Relaxed point defects in GeZnIn2N4 (Pmn21)

Each is one defect in a periodic cell, named by the atoms that it adds and removes. Nearby atoms may have rearranged, and its site needn't be the most stable one. Unless it was free, the lattice is the bulk crystal's, which may come from another functional.

Zn in place of one N atom (Ge8In16N31Zn9, charge +1), loosely relaxed in r2SCAN+rVV10:
64
Lattice="6.7227 5.7975 -5.4442 6.7227 -5.7975 -5.4442 -6.7227 5.7975 -5.4442" pbc="T T T"
Zn 5.534 5.994 -14.698
N 8.553 3.921 -14.205
N 5.005 4.023 -14.206
Ge 3.353 4.827 -13.563
Zn 6.916 4.549 -13.36
N 3.362 4.854 -11.722
N 1.554 1.836 -11.458
N 6.732 5.044 -11.494
N 1.613 7.624 -11.487
N 5.155 1.852 -11.443
N 8.33 1.866 -11.444
Zn 10.12 0.952 -10.955
Zn 3.326 0.942 -10.881
Ge 6.752 1.007 -10.876
Zn 3.352 6.705 -10.887
Ge 0.032 6.772 -10.905
In 1.692 9.701 -10.937
In 1.666 3.901 -10.848
In 5.036 3.913 -10.847
In 8.455 3.925 -10.839
N 6.77 0.974 -9.007
N 0.031 6.791 -9.038
N 3.366 6.51 -8.877
N 3.216 0.805 -8.844
N 10.318 0.79 -8.83
N -1.764 4.096 -8.775
N 8.523 -1.786 -8.738
N 4.952 -1.742 -8.686
N 1.776 3.946 -8.705
N 4.931 3.917 -8.721
N 8.58 3.956 -8.728
Zn 6.746 4.822 -8.291
In 4.989 1.84 -8.194
In 8.515 1.889 -8.188
Ge 3.367 4.798 -8.156
Ge -3.344 4.896 -8.155
Zn 0.042 4.954 -8.187
In 1.747 7.635 -8.154
In -1.658 7.679 -8.156
Ge 3.353 -0.925 -8.143
Zn 6.751 -0.867 -8.138
In 1.461 1.865 -8.125
In -1.464 2.236 -7.859
N 3.362 -0.897 -6.289
N -3.342 4.902 -6.291
N 3.389 4.878 -6.286
N 6.768 4.931 -6.33
N 5.13 -3.916 -6.16
N 0.03 5.088 -6.153
N 6.753 -0.756 -6.126
N 5.155 1.788 -6.037
N 1.606 1.859 -5.94
N -1.597 1.92 -5.763
Ge 6.691 -4.908 -5.651
In 5.092 3.844 -5.58
In 5.065 -1.884 -5.489
In 1.688 3.943 -5.458
Zn 3.368 0.933 -5.436
Ge 0.03 1.008 -5.379
In -1.649 4.059 -5.359
N 0.029 0.916 -3.533
N 3.374 0.828 -3.405
In -1.704 1.922 -2.85
In 1.693 1.927 -2.728

Zn in place of one N atom (Ge8In16N31Zn9, charge +3), relaxed in r2SCAN+rVV10:
64
Lattice="6.7227 5.7975 -5.4442 6.7227 -5.7975 -5.4442 -6.7227 5.7975 -5.4442" pbc="T T T"
N 4.957 3.967 -14.162
N 8.486 3.98 -14.142
Zn 6.708 4.901 -13.642
N 3.396 4.888 -11.771
N 6.807 5.144 -11.558
N 8.305 1.809 -11.48
N 5.187 1.822 -11.426
N 1.56 1.887 -11.396
N 1.617 7.679 -11.432
In 1.656 4.008 -10.97
Zn 3.378 0.938 -10.918
Ge 6.761 0.925 -10.871
Zn 10.042 0.869 -10.883
In 5.039 3.885 -10.905
Zn 3.289 6.707 -10.874
Ge 0.068 6.806 -10.884
In 1.651 9.754 -10.868
In 8.39 3.795 -10.793
N 6.74 0.927 -9.016
N -0.028 0.951 -9.014
N -0.019 6.739 -9.025
N 3.368 0.784 -8.857
N 10.068 0.751 -8.875
N 3.371 6.578 -8.86
N 8.507 -1.876 -8.782
N 4.948 3.978 -8.763
N 1.77 4.082 -8.801
N 4.919 -1.809 -8.682
N -1.807 3.981 -8.729
N 8.486 3.957 -8.68
In 1.701 2.033 -8.546
Ge 3.341 -0.951 -8.18
Ge 10.086 -0.975 -8.198
Zn 6.735 -0.907 -8.202
In -1.731 1.9 -8.197
In 5.062 1.904 -8.193
Zn -0.031 4.911 -8.164
Ge 3.379 4.854 -8.177
In 1.678 7.682 -8.185
In 8.418 1.863 -8.133
Ge -3.378 4.819 -8.125
Zn 6.708 4.862 -8.136
In -1.657 7.712 -8.11
N 3.245 -0.789 -6.268
Zn 1.791 0.698 -6.285
N 3.339 4.83 -6.311
N -3.384 4.902 -6.273
N 6.682 -0.707 -6.175
N 5.266 1.925 -6.053
N 0.014 4.982 -6.134
N 6.712 5.081 -6.138
N 5.081 -3.919 -5.953
N -1.72 1.911 -6.019
In 1.679 3.79 -5.512
Ge 6.68 -4.796 -5.447
In 5.051 -1.85 -5.43
In -1.705 3.983 -5.4
In 5.058 3.967 -5.427
Ge -0.397 0.945 -5.264
Zn 3.922 0.863 -5.199
N -0.064 0.967 -3.486
N 3.357 0.773 -3.356
In 1.683 1.894 -2.67
In -1.765 1.938 -2.631

Zn in place of one N atom (Ge8In16N31Zn9, charge +5), loosely relaxed in r2SCAN+rVV10:
64
Lattice="6.7227 5.7975 -5.4442 6.7227 -5.7975 -5.4442 -6.7227 5.7975 -5.4442" pbc="T T T"
N 8.497 3.952 -14.159
N 4.926 3.984 -14.139
Zn 6.722 4.842 -13.621
Ge 3.409 4.833 -13.482
N 3.372 4.892 -11.628
N 6.694 4.999 -11.593
N 5.145 1.86 -11.479
N 1.536 7.669 -11.477
N 1.581 1.799 -11.354
N 8.326 1.841 -11.422
Zn 3.486 0.817 -11.013
Ge 6.71 1.049 -10.904
Zn 10.115 0.97 -10.877
In 1.592 3.924 -10.949
In 8.397 3.902 -10.864
In 1.651 9.721 -10.864
In 5.014 3.865 -10.805
Zn 2.963 6.573 -10.74
N -0.04 0.848 -9.069
N 6.754 0.851 -9.05
N 3.559 0.618 -8.961
N -0.018 6.863 -9.033
In 1.842 1.675 -8.864
N 10.064 0.721 -8.827
N -1.828 3.922 -8.76
N 3.307 6.482 -8.823
N 4.941 -1.935 -8.673
N 4.899 3.912 -8.677
N 8.467 3.931 -8.734
N 1.726 3.84 -8.647
N 8.497 -1.856 -8.49
Zn -0.308 5.131 -8.313
Ge 3.362 -1.04 -8.151
In -1.699 1.839 -8.24
In 8.398 1.873 -8.174
In -1.736 7.746 -8.166
Zn 6.631 -0.921 -8.076
In 5.082 1.844 -8.149
Ge 3.332 4.758 -8.1
Zn 6.706 4.785 -8.147
In 1.683 7.699 -8.114
Zn 0.601 3.294 -7.131
N 3.32 -0.903 -6.294
N -0.734 2.217 -6.265
N -3.355 4.781 -6.314
N 3.334 4.859 -6.244
N 6.698 4.993 -6.167
N -0.005 5.077 -6.181
N 6.664 -0.723 -6.08
N 5.119 -3.976 -6.022
N 5.137 1.875 -6.015
Ge 6.653 -4.898 -5.493
In 5.02 -1.926 -5.473
Ge 6.699 1.026 -5.443
In 5.034 3.92 -5.403
Zn 3.693 0.745 -5.335
Ge -0.158 0.781 -5.324
In -1.682 3.984 -5.337
In 1.714 4.505 -5.018
N -0.007 0.871 -3.537
N 3.345 0.729 -3.402
Ge 3.314 -1.03 -2.723
In -1.742 1.807 -2.703
In 1.694 1.831 -2.664

Zn in place of one N atom (Ge8In16N31Zn9, charge -1), loosely relaxed in r2SCAN+rVV10:
64
Lattice="6.7227 5.7975 -5.4442 6.7227 -5.7975 -5.4442 -6.7227 5.7975 -5.4442" pbc="T T T"
N 4.902 3.971 -14.194
N 8.49 3.952 -14.145
Zn 6.694 4.898 -13.61
Ge 3.373 4.866 -13.538
N 3.37 4.88 -11.686
N 1.565 1.808 -11.568
N 6.577 4.93 -11.586
N 5.115 1.808 -11.482
N 1.631 7.651 -11.462
N 8.278 1.893 -11.408
Zn 3.339 0.876 -11.015
In 1.645 3.887 -10.999
Ge 6.698 1.001 -10.876
Zn 10.084 1.015 -10.861
In 8.34 3.992 -10.893
Zn 3.331 6.716 -10.866
Ge 0.102 6.788 -10.857
In 1.668 9.712 -10.861
In 4.975 3.837 -10.815
N 0.005 0.912 -9.084
N 3.429 0.671 -9.028
N 6.699 0.963 -9.014
N -0.006 6.745 -8.996
N 3.301 6.565 -8.865
N 10.1 0.781 -8.843
N 1.755 3.978 -8.837
N 4.939 -1.868 -8.717
N 4.875 3.915 -8.677
N -1.775 3.952 -8.725
N 8.493 3.953 -8.743
N 8.46 -1.728 -8.537
In 1.765 1.854 -8.329
Ge 3.36 -0.977 -8.196
In 4.965 1.844 -8.151
In -1.642 1.873 -8.155
In 8.409 1.884 -8.174
Ge 3.302 4.835 -8.171
Zn 0.026 4.874 -8.172
In -1.703 7.715 -8.167
Zn 6.656 -0.869 -8.137
Zn 6.678 4.818 -8.131
In 1.673 7.685 -8.11
N 3.367 -0.914 -6.306
N -3.354 4.805 -6.309
N 3.393 5.046 -6.324
N 6.689 -0.722 -6.115
N 6.712 4.997 -6.125
N 0.024 5.069 -6.135
N 5.144 -3.936 -6.003
N -1.696 1.836 -6.004
N 5.313 1.893 -6.029
Zn 1.845 1.798 -5.903
Ge 6.72 -4.847 -5.497
In 4.98 3.94 -5.464
In 5.072 -1.909 -5.424
Zn 3.873 0.76 -5.352
Ge -0.157 0.888 -5.417
In -1.633 3.906 -5.436
In 1.764 4.143 -5.273
N -0.127 0.824 -3.505
N 3.368 0.726 -3.428
In 1.618 1.902 -2.895
Ge 3.353 -1.014 -2.715
In -1.752 1.858 -2.697

Zn in place of one N atom (Ge8In16N31Zn9, charge -3), loosely relaxed in r2SCAN+rVV10:
64
Lattice="6.7227 5.7975 -5.4442 6.7227 -5.7975 -5.4442 -6.7227 5.7975 -5.4442" pbc="T T T"
N 4.904 3.971 -14.202
N 8.503 3.943 -14.148
Ge 3.365 4.865 -13.568
Zn 6.7 4.883 -13.621
N 3.363 4.893 -11.711
N 1.568 1.769 -11.629
N 6.578 4.923 -11.601
N 1.615 7.636 -11.475
N 5.058 1.892 -11.441
N 8.267 1.965 -11.368
Zn 3.334 0.855 -11.002
In 1.662 3.845 -11.048
Zn 10.083 1.031 -10.863
Ge 6.657 1.104 -10.86
In 8.382 4.095 -10.878
Zn 3.296 6.71 -10.855
Ge 0.086 6.778 -10.859
In 1.666 9.682 -10.852
In 4.961 3.9 -10.79
N 0.03 0.892 -9.099
N 3.384 0.678 -9
N 6.68 0.99 -8.997
N 0.021 6.768 -8.998
N 10.106 0.79 -8.852
N 1.775 4.007 -8.895
N 4.968 -1.863 -8.765
N 3.31 6.589 -8.848
N -1.739 3.905 -8.693
N 4.874 3.922 -8.651
N 8.522 3.964 -8.72
N 8.464 -1.721 -8.567
In 1.726 1.902 -8.258
Ge 3.387 -0.998 -8.203
In 8.413 1.891 -8.182
Zn 0.047 4.888 -8.193
Ge 3.299 4.852 -8.166
Zn 6.668 -0.871 -8.147
In -1.611 1.831 -8.132
In 4.929 1.838 -8.117
Ge -3.321 4.76 -8.103
Zn 6.695 4.811 -8.112
In -1.686 7.711 -8.144
In 1.681 7.696 -8.067
N 3.461 -1.055 -6.337
N -3.333 4.754 -6.254
N 3.36 5.06 -6.318
N -0.066 5.25 -6.204
N 6.708 -0.739 -6.117
N 6.69 4.947 -6.105
N 5.169 -3.963 -6.008
N -1.737 1.779 -5.991
N 5.293 1.847 -6.01
Zn 1.821 1.861 -5.84
Ge 6.736 -4.881 -5.515
In -1.543 3.863 -5.478
In 4.916 3.89 -5.472
In 5.115 -1.935 -5.389
Zn 3.698 0.754 -5.391
Ge -0.132 0.895 -5.436
In 1.607 4.188 -5.369
N -0.127 0.799 -3.509
N 3.463 0.673 -3.342
In 1.681 1.869 -3.011
In -1.718 1.875 -2.704

Zn in place of one N atom (Ge8In16N31Zn9, charge +2, atomic moments summing to 0.7 μB), loosely relaxed in r2SCAN+rVV10:
64
Lattice="6.7227 5.7975 -5.4442 6.7227 -5.7975 -5.4442 -6.7227 5.7975 -5.4442" pbc="T T T"
Zn 5.547 5.998 -14.716
N 8.549 3.917 -14.198
N 5.018 4.049 -14.223
Ge 3.36 4.829 -13.566
Zn 6.915 4.542 -13.348
N 3.379 4.864 -11.726
N 1.604 1.868 -11.477
N 5.163 1.864 -11.452
N 6.731 5.039 -11.486
N 1.61 7.631 -11.488
N 8.334 1.868 -11.437
Zn 10.102 0.945 -10.952
Zn 3.36 0.941 -10.891
Ge 6.754 1.005 -10.884
In 1.678 3.933 -10.855
Zn 3.344 6.707 -10.88
Ge 0.032 6.773 -10.905
In 1.705 9.699 -10.922
In 5.041 3.914 -10.828
In 8.448 3.925 -10.819
N 6.764 0.958 -9.016
N 0.03 6.781 -9.04
N 3.24 0.779 -8.859
N 3.359 6.501 -8.873
N 8.533 -1.782 -8.75
N 10.311 0.791 -8.838
N -1.769 4.082 -8.772
N 4.954 -1.769 -8.674
N 1.763 3.926 -8.709
N 4.939 3.92 -8.693
N 8.558 3.967 -8.698
In 1.501 1.839 -8.158
In 4.996 1.829 -8.198
In 8.488 1.886 -8.189
Ge 3.358 4.787 -8.151
Zn 6.738 4.841 -8.244
Zn 0.033 4.949 -8.187
In -1.649 7.689 -8.164
Ge 3.353 -0.945 -8.138
Zn 6.754 -0.878 -8.144
Ge -3.347 4.901 -8.15
In 1.738 7.633 -8.149
In -1.587 2.218 -7.864
N 3.356 -0.908 -6.285
N -3.34 4.901 -6.288
N 3.38 4.88 -6.285
N 6.755 4.979 -6.233
N 0.024 5.086 -6.159
N 5.142 -3.922 -6.119
N 6.754 -0.753 -6.134
N 5.154 1.782 -6.043
N 1.587 1.853 -5.982
N -1.59 1.916 -5.784
Ge 6.743 -4.828 -5.701
In 5.066 3.826 -5.587
In 5.067 -1.864 -5.485
Zn 3.364 0.926 -5.451
In 1.676 3.938 -5.47
Ge 0.026 0.997 -5.38
In -1.645 4.058 -5.35
N 0.032 0.923 -3.529
N 3.387 0.826 -3.418
In -1.712 1.906 -2.839
In 1.714 1.938 -2.758

Zn in place of one N atom (Ge8In16N31Zn9, charge +4, atomic moments summing to 0.6 μB), loosely relaxed in r2SCAN+rVV10:
64
Lattice="6.7227 5.7975 -5.4442 6.7227 -5.7975 -5.4442 -6.7227 5.7975 -5.4442" pbc="T T T"
N 8.498 3.964 -14.165
N 4.928 3.975 -14.142
Zn 6.715 4.854 -13.604
Ge 3.394 4.828 -13.504
N 3.382 4.885 -11.646
N 6.726 5.037 -11.585
N 5.19 1.853 -11.471
N 1.549 7.675 -11.463
N 8.325 1.847 -11.437
N 1.586 1.818 -11.329
Zn 3.493 0.859 -10.999
Ge 6.75 0.999 -10.888
Zn 10.081 0.954 -10.886
In 1.611 3.94 -10.919
In 8.398 3.906 -10.866
In 1.661 9.738 -10.874
In 5.052 3.891 -10.826
Zn 3.041 6.6 -10.777
N -0.057 0.863 -9.056
N 3.545 0.632 -8.952
N 6.738 0.874 -9.032
N -0.013 6.824 -9.027
N 10.029 0.708 -8.85
In 1.829 1.687 -8.796
N -1.816 3.942 -8.771
N 3.302 6.486 -8.834
N 4.939 -1.921 -8.659
N 4.884 3.923 -8.695
N 8.476 3.937 -8.73
N 1.677 3.855 -8.621
N 8.498 -1.869 -8.509
In -1.762 1.845 -8.28
Zn -0.208 5.065 -8.28
In 5.077 1.86 -8.15
In 8.39 1.875 -8.166
Zn 6.702 4.811 -8.166
In -1.718 7.725 -8.16
Ge 3.362 -1.029 -8.141
Zn 6.669 -0.915 -8.109
Ge 3.314 4.764 -8.102
In 1.679 7.704 -8.13
Zn 0.503 3.127 -7.036
N 3.327 -0.893 -6.286
N -3.361 4.829 -6.319
N 3.372 4.888 -6.253
N -1.052 2.14 -6.244
N 6.714 5.019 -6.176
N 6.689 -0.718 -6.102
N 0.022 5.022 -6.146
N 5.114 -3.964 -6.016
N 5.145 1.879 -6.01
Ge 6.657 -4.874 -5.481
In 5.035 -1.899 -5.484
Zn 3.627 0.799 -5.353
Ge -0.06 0.873 -5.364
Ge 6.708 1.019 -5.438
In 5.063 3.931 -5.408
In -1.713 4.002 -5.326
In 1.786 4.205 -5.112
N -0.003 0.897 -3.547
N 3.345 0.746 -3.401
Ge 3.329 -1.013 -2.731
In -1.741 1.807 -2.709
In 1.69 1.825 -2.635

Zn in place of one N atom (Ge8In16N31Zn9, charge -2, atomic moments summing to 0.6 μB), loosely relaxed in r2SCAN+rVV10:
64
Lattice="6.7227 5.7975 -5.4442 6.7227 -5.7975 -5.4442 -6.7227 5.7975 -5.4442" pbc="T T T"
N 4.904 3.971 -14.199
N 8.496 3.945 -14.148
Ge 3.37 4.866 -13.555
Zn 6.699 4.89 -13.617
N 3.369 4.889 -11.701
N 1.567 1.79 -11.602
N 6.581 4.927 -11.594
N 5.085 1.848 -11.461
N 1.62 7.641 -11.467
N 8.269 1.923 -11.389
Zn 3.332 0.866 -11.002
In 1.655 3.867 -11.025
Ge 6.673 1.05 -10.867
Zn 10.089 1.027 -10.863
In 8.362 4.036 -10.887
Zn 3.314 6.716 -10.862
Ge 0.089 6.782 -10.857
In 1.665 9.695 -10.857
In 4.97 3.868 -10.806
N 0.02 0.904 -9.091
N 3.4 0.675 -9.006
N 6.688 0.977 -9.004
N 0.007 6.756 -8.996
N 1.765 3.998 -8.871
N 3.308 6.58 -8.859
N 10.103 0.787 -8.848
N 4.954 -1.866 -8.743
N -1.757 3.927 -8.706
N 4.875 3.919 -8.668
N 8.508 3.956 -8.732
N 8.462 -1.721 -8.557
In 1.742 1.886 -8.282
Ge 3.374 -0.992 -8.197
In 8.41 1.886 -8.177
Ge 3.302 4.846 -8.172
Zn 0.036 4.882 -8.181
In -1.695 7.713 -8.157
Zn 6.661 -0.869 -8.141
In 4.945 1.843 -8.133
In -1.625 1.851 -8.142
Ge -3.346 4.772 -8.131
Zn 6.687 4.815 -8.121
In 1.677 7.689 -8.089
N 3.421 -1.004 -6.321
N -3.348 4.781 -6.281
N 3.383 5.06 -6.325
N -0.024 5.155 -6.165
N 6.699 -0.731 -6.117
N 6.701 4.97 -6.115
N 5.161 -3.95 -6.005
N -1.712 1.809 -5.996
N 5.296 1.866 -6.017
Zn 1.832 1.843 -5.865
Ge 6.731 -4.864 -5.506
In -1.597 3.886 -5.456
In 4.947 3.914 -5.47
In 5.099 -1.925 -5.403
Zn 3.771 0.751 -5.378
Ge -0.137 0.892 -5.426
In 1.692 4.173 -5.325
N -0.125 0.811 -3.507
N 3.418 0.699 -3.38
In 1.65 1.888 -2.955
In -1.732 1.867 -2.701

Zn in place of one Ge atom (Ge7In16N32Zn9, charge -2), loosely relaxed in r2SCAN+rVV10:
64
Lattice="6.7227 5.7975 -5.4442 6.7227 -5.7975 -5.4442 -6.7227 5.7975 -5.4442" pbc="T T T"
N 4.926 3.943 -14.167
N 8.523 3.943 -14.166
Zn 6.729 4.894 -13.594
N 3.369 4.904 -11.746
N 5.164 1.842 -11.463
N 8.285 1.841 -11.462
N 1.716 1.898 -11.462
N 6.724 5.029 -11.549
N 1.589 7.637 -11.435
Zn 3.364 0.935 -10.901
Zn 10.085 0.935 -10.901
Ge 6.724 0.98 -10.882
In 1.679 3.909 -10.896
In 5.036 3.914 -10.901
In 8.412 3.913 -10.901
Zn 3.374 6.728 -10.891
Ge 0.001 6.778 -10.882
In 1.642 9.753 -10.888
N 6.724 0.941 -9.012
N 0.001 6.732 -9.013
N 3.381 0.754 -8.864
N 10.068 0.754 -8.864
N 0.002 0.897 -8.92
N 3.37 6.542 -8.872
N 4.915 3.939 -8.755
N 8.532 3.939 -8.755
N 4.949 -1.839 -8.738
N 8.499 -1.838 -8.739
N -1.773 3.962 -8.724
N 1.775 3.963 -8.724
Ge 3.372 -0.97 -8.163
Ge 10.077 -0.971 -8.164
Zn 6.724 -0.916 -8.169
In -1.668 1.864 -8.194
In 1.671 1.865 -8.194
Ge -3.353 4.818 -8.162
Ge 3.356 4.818 -8.162
Zn 0.001 4.878 -8.17
Zn 6.729 4.864 -8.182
In -1.705 7.67 -8.171
In 1.707 7.668 -8.171
In 5.029 1.884 -8.145
In 8.419 1.883 -8.144
N 3.356 -0.894 -6.302
N -3.351 4.863 -6.297
N 3.353 4.864 -6.297
N 6.724 4.948 -6.221
N 6.724 -0.745 -6.138
N 0.001 5.048 -6.135
N 5.01 -3.9 -6.017
N 5.136 1.84 -5.991
N -1.579 1.85 -6.006
N 1.582 1.85 -6.005
Zn 6.726 -4.813 -5.454
In 5.046 -1.889 -5.452
Zn 3.353 0.93 -5.446
Ge 0.002 0.98 -5.442
In -1.671 3.914 -5.443
In 1.673 3.914 -5.444
In 5.083 3.956 -5.444
N 0.002 0.93 -3.577
N 3.356 0.744 -3.427
In -1.683 1.87 -2.673
In 1.687 1.872 -2.674

Zn in place of one Ge atom (Ge7In16N32Zn9, charge -1, atomic moments summing to 0.8 μB), loosely relaxed in r2SCAN+rVV10:
64
Lattice="6.7227 5.7975 -5.4442 6.7227 -5.7975 -5.4442 -6.7227 5.7975 -5.4442" pbc="T T T"
N 4.934 3.955 -14.171
N 8.515 3.955 -14.171
Zn 6.726 4.899 -13.604
N 3.358 4.888 -11.742
N 6.724 5.038 -11.565
N 5.164 1.847 -11.461
N 8.284 1.847 -11.461
N 1.712 1.87 -11.463
N 1.581 7.647 -11.44
Zn 3.384 0.932 -10.898
Zn 10.064 0.932 -10.898
Ge 6.724 0.978 -10.882
In 1.675 3.903 -10.884
In 5.043 3.919 -10.899
In 8.406 3.919 -10.9
Zn 3.366 6.724 -10.891
Ge 0.002 6.775 -10.879
In 1.656 9.757 -10.888
N 6.724 0.934 -9.012
N 0.002 6.728 -9.014
N 3.382 0.752 -8.862
N 10.067 0.752 -8.861
N 0.002 0.925 -8.935
N 3.359 6.542 -8.873
N 4.949 -1.849 -8.73
N 8.5 -1.849 -8.731
N 4.923 3.946 -8.749
N 8.527 3.946 -8.749
N -1.772 3.956 -8.723
N 1.775 3.956 -8.724
Ge 3.375 -0.973 -8.163
Ge 10.075 -0.974 -8.163
Zn 6.724 -0.918 -8.169
In -1.681 1.865 -8.177
In 1.684 1.865 -8.177
In 5.033 1.885 -8.153
In 8.415 1.885 -8.153
Ge -3.35 4.819 -8.163
Ge 3.354 4.819 -8.163
Zn 0.002 4.877 -8.166
Zn 6.726 4.872 -8.197
In -1.697 7.675 -8.171
In 1.701 7.675 -8.17
N 3.367 -0.908 -6.298
N -3.348 4.866 -6.297
N 3.351 4.866 -6.297
N 6.725 4.975 -6.23
N 6.724 -0.754 -6.136
N 0.001 5.045 -6.134
N 5.013 -3.927 -6.018
N -1.585 1.845 -5.999
N 1.588 1.845 -5.999
N 5.145 1.85 -5.996
Zn 6.723 -4.791 -5.449
In 5.05 -1.894 -5.44
Zn 3.36 0.928 -5.447
Ge 0.002 0.982 -5.443
In -1.669 3.914 -5.439
In 1.671 3.914 -5.44
In 5.069 3.96 -5.445
N 0.001 0.928 -3.578
N 3.367 0.745 -3.428
In -1.69 1.863 -2.691
In 1.693 1.863 -2.692

Zn in place of one In atom (Ge8In15N32Zn9, charge -1), loosely relaxed in r2SCAN+rVV10:
64
Lattice="6.7227 5.7975 -5.4442 6.7227 -5.7975 -5.4442 -6.7227 5.7975 -5.4442" pbc="T T T"
N 8.499 3.942 -14.171
N 4.945 3.96 -14.167
Zn 6.75 4.938 -13.621
N 3.341 4.853 -11.738
N 6.713 5.043 -11.586
N 1.578 1.847 -11.486
N 1.577 7.643 -11.45
N 5.137 1.841 -11.446
N 8.299 1.844 -11.44
Zn 10.09 0.913 -10.881
Ge 0.023 0.99 -10.851
Ge 6.717 0.973 -10.874
In 5.048 3.923 -10.885
In 8.386 3.927 -10.885
Zn 3.361 6.703 -10.897
Ge -0.002 6.769 -10.885
In 1.668 9.721 -10.884
Zn 3.329 0.927 -10.849
In 1.671 3.888 -10.822
N 6.703 0.94 -9.005
N 0.083 0.985 -8.995
N 0.001 6.714 -9.015
N 3.356 6.534 -8.862
N 8.505 -1.837 -8.769
N 3.271 0.79 -8.83
N 10.097 0.762 -8.848
N 4.923 -1.834 -8.723
N 1.79 3.868 -8.679
N -1.785 3.958 -8.73
N 4.945 3.955 -8.725
N 8.503 3.959 -8.724
Ge 10.077 -0.978 -8.165
Ge 3.335 -0.939 -8.165
Zn 6.727 -0.919 -8.171
In -1.638 1.876 -8.171
Zn 1.687 1.873 -8.155
In 4.966 1.87 -8.17
In 8.412 1.878 -8.165
Ge -3.36 4.83 -8.162
Zn 0.024 4.845 -8.174
Ge 3.342 4.792 -8.161
Zn 6.715 4.897 -8.165
In -1.692 7.672 -8.164
In 1.692 7.667 -8.159
N 3.359 -0.935 -6.293
N -3.364 4.88 -6.293
N 3.367 4.876 -6.291
N 6.74 -0.761 -6.135
N 1.572 1.83 -6.098
N -0.004 5.048 -6.138
N 6.724 5.058 -6.132
N 5.151 -3.954 -6.001
N -1.587 1.844 -6.007
N 5.145 1.844 -6.006
Zn 3.325 0.932 -5.486
Ge 0.019 0.99 -5.47
In 1.669 3.877 -5.504
In 5.053 -1.874 -5.447
In -1.674 3.922 -5.438
In 5.056 3.924 -5.439
N -0.001 0.939 -3.592
N 3.359 0.757 -3.436
In -1.696 1.874 -2.72
In 1.689 1.89 -2.735

Ge in place of one N atom (Ge9In16N31Zn8, charge +1, atomic moments summing to 1.4 μB), loosely relaxed in r2SCAN+rVV10:
64
Lattice="6.7227 5.7975 -5.4442 6.7227 -5.7975 -5.4442 -6.7227 5.7975 -5.4442" pbc="T T T"
N 4.912 3.97 -14.199
N 8.478 3.969 -14.151
Ge 3.371 4.85 -13.592
Zn 6.693 4.893 -13.607
N 3.352 4.904 -11.741
N 6.624 4.997 -11.576
N 1.547 1.839 -11.463
N 5.095 1.872 -11.472
N 1.595 7.661 -11.466
N 8.264 1.885 -11.438
Zn 3.366 0.887 -10.99
In 1.631 3.958 -11.016
Zn 10.067 1.008 -10.882
Ge 6.666 1.05 -10.884
In 8.352 3.966 -10.889
Zn 3.3 6.731 -10.882
Ge 0.055 6.799 -10.877
In 1.645 9.72 -10.863
In 4.973 3.9 -10.846
N -0.039 0.911 -9.063
N 3.416 0.705 -8.968
N 6.704 0.949 -9.026
N -0.017 6.746 -9.018
N 10.066 0.766 -8.871
N 3.313 6.573 -8.872
N 1.743 4.034 -8.846
N 4.925 -1.848 -8.734
N -1.797 3.946 -8.721
N 4.877 3.935 -8.703
N 8.479 3.963 -8.742
N 8.471 -1.812 -8.649
In 1.737 1.927 -8.596
Ge 3.348 -0.978 -8.182
Zn 6.651 -0.881 -8.163
In -1.695 1.871 -8.15
In 5.002 1.864 -8.151
In 8.397 1.893 -8.175
Zn -0.021 4.895 -8.19
Ge 3.315 4.85 -8.185
In -1.692 7.715 -8.166
Zn 6.681 4.828 -8.146
In 1.661 7.692 -8.142
N 3.367 -0.957 -6.304
N -3.388 4.833 -6.299
N 3.369 4.984 -6.322
N 6.668 -0.714 -6.153
N -0.07 5.125 -6.168
N 6.697 5.016 -6.141
N 5.114 -3.944 -6.012
N -1.691 1.846 -5.994
Ge 1.807 1.845 -6.046
N 5.235 1.878 -6.019
Ge 6.674 -4.848 -5.488
In 5.001 3.935 -5.46
In 5.067 -1.909 -5.422
Ge -0.204 0.899 -5.357
In -1.683 3.923 -5.442
Zn 3.77 0.739 -5.332
In 1.658 4.302 -5.321
N -0.098 0.875 -3.491
N 3.367 0.74 -3.379
In 1.643 1.857 -2.765
Ge 3.338 -1.008 -2.705
In -1.762 1.891 -2.704

Ge in place of one N atom (Ge9In16N31Zn8, charge +3), loosely relaxed in r2SCAN+rVV10:
64
Lattice="6.7227 5.7975 -5.4442 6.7227 -5.7975 -5.4442 -6.7227 5.7975 -5.4442" pbc="T T T"
Ge 5.457 6.004 -14.736
N 8.541 3.947 -14.207
N 5.025 4.103 -14.226
Ge 3.321 4.797 -13.533
Zn 6.964 4.576 -13.291
N 3.356 4.839 -11.707
N 8.316 1.881 -11.462
N 1.622 7.621 -11.496
N 1.517 1.814 -11.404
N 5.15 1.857 -11.448
N 6.723 5.044 -11.45
Zn 10.056 0.957 -11.027
Zn 3.334 0.932 -10.887
Ge 6.754 1.008 -10.89
Zn 3.347 6.698 -10.885
Ge 0.039 6.766 -10.915
In 1.717 9.691 -10.933
In 1.651 3.903 -10.831
In 5.033 3.905 -10.821
In 8.459 3.924 -10.825
N 0.034 6.797 -9.051
N 6.794 0.958 -9.021
N 3.249 0.788 -8.86
N 10.344 0.753 -8.851
N 3.354 6.507 -8.878
N -1.746 4.09 -8.774
N 8.519 -1.805 -8.734
N 4.954 -1.746 -8.668
N 1.771 3.942 -8.695
N 4.934 3.911 -8.694
N 8.592 3.965 -8.718
Zn 6.753 4.804 -8.294
In 5.016 1.82 -8.209
In 8.5 1.909 -8.188
Ge 3.367 4.799 -8.152
Ge -3.329 4.903 -8.152
Zn 0.051 4.973 -8.189
In -1.634 7.678 -8.153
In 1.737 7.652 -8.173
Ge 3.356 -0.93 -8.135
Zn 6.751 -0.869 -8.133
In 1.57 1.875 -8.111
In -1.482 2.277 -7.793
N 3.354 -0.898 -6.284
N -3.335 4.904 -6.293
N 3.384 4.876 -6.282
N 6.767 4.91 -6.306
N 5.097 -3.907 -6.153
N 0.032 5.088 -6.16
N 6.759 -0.762 -6.131
N 5.154 1.757 -6.05
N 1.588 1.855 -5.947
Ge 6.644 -4.908 -5.846
N -1.585 1.927 -5.734
In 5.072 3.796 -5.641
In 5.064 -1.857 -5.491
In 1.679 3.945 -5.456
Zn 3.365 0.927 -5.437
Ge 0.035 0.999 -5.341
In -1.645 4.092 -5.334
N 0.031 0.919 -3.49
N 3.39 0.84 -3.405
In -1.73 1.932 -2.885
In 1.714 1.922 -2.718
